Relaxed crystal structures

TlTbZnTe3 (Cmcm), relaxed in r2SCANh:
{"group": "Cmcm", "cell": {"a": 4.365, "b": 15.464, "c": 11.612}, "sites": [["Tl", "4c", 0, 0.2439, 0.25], ["Tb", "4a", 0, 0, 0], ["Zn", "4c", 0, 0.5346, 0.25], ["Te", "4c", 0, 0.9283, 0.25], ["Te", "8f", 0, 0.3672, 0.5636]]}

KTbZnTe3 (Cmcm), relaxed in r2SCANh:
{"group": "Cmcm", "cell": {"a": 4.389, "b": 15.727, "c": 11.69}, "sites": [["K", "4c", 0, 0.2484, 0.25], ["Tb", "4a", 0, 0, 0], ["Zn", "4c", 0, 0.5351, 0.25], ["Te", "4c", 0, 0.9306, 0.25], ["Te", "8f", 0, 0.3706, 0.5638]]}

Ag2ZnGeTe4 (I-4), relaxed in r2SCANh:
{"group": "I-4", "cell": {"a": 6.368, "c": 12.014}, "sites": [["Ag", "2a", 0, 0, 0], ["Ag", "2c", 0, 0.5, 0.25], ["Zn", "2b", 0, 0, 0.5], ["Ge", "2d", 0, 0.5, 0.75], ["Te", "8g", 0.2282, 0.2551, 0.6248]]}

ZnAlSbTe (Pmn21), relaxed in r2SCANh:
{"group": "Pmn2_1", "cell": {"a": 4.347, "b": 8.683, "c": 6.128}, "sites": [["Zn", "2a", 0, 0.134, 0], ["Al", "2a", 0, 0.6211, -0.0052], ["Te", "2a", 0, 0.878, 0.755], ["Sb", "2a", 0, 0.3729, 0.7424]]}

CuZn2AlTe4 (I-42m), relaxed in r2SCANh:
{"group": "I-42m", "cell": {"a": 6.081, "c": 12.091}, "sites": [["Cu", "2a", 0, 0, 0], ["Zn", "4d", 0, 0.5, 0.25], ["Al", "2b", 0, 0, 0.5], ["Te", "8i", 0.2473, 0.2473, 0.1225]]}

ZnAl2Te4 (I-4), relaxed in r2SCANh:
{"group": "I-4", "cell": {"a": 6.043, "c": 11.873}, "sites": [["Zn", "2a", 0, 0, 0], ["Al", "2b", 0, 0, 0.5], ["Al", "2c", 0, 0.5, 0.25], ["Te", "8g", 0.2376, 0.2575, 0.6316]]}
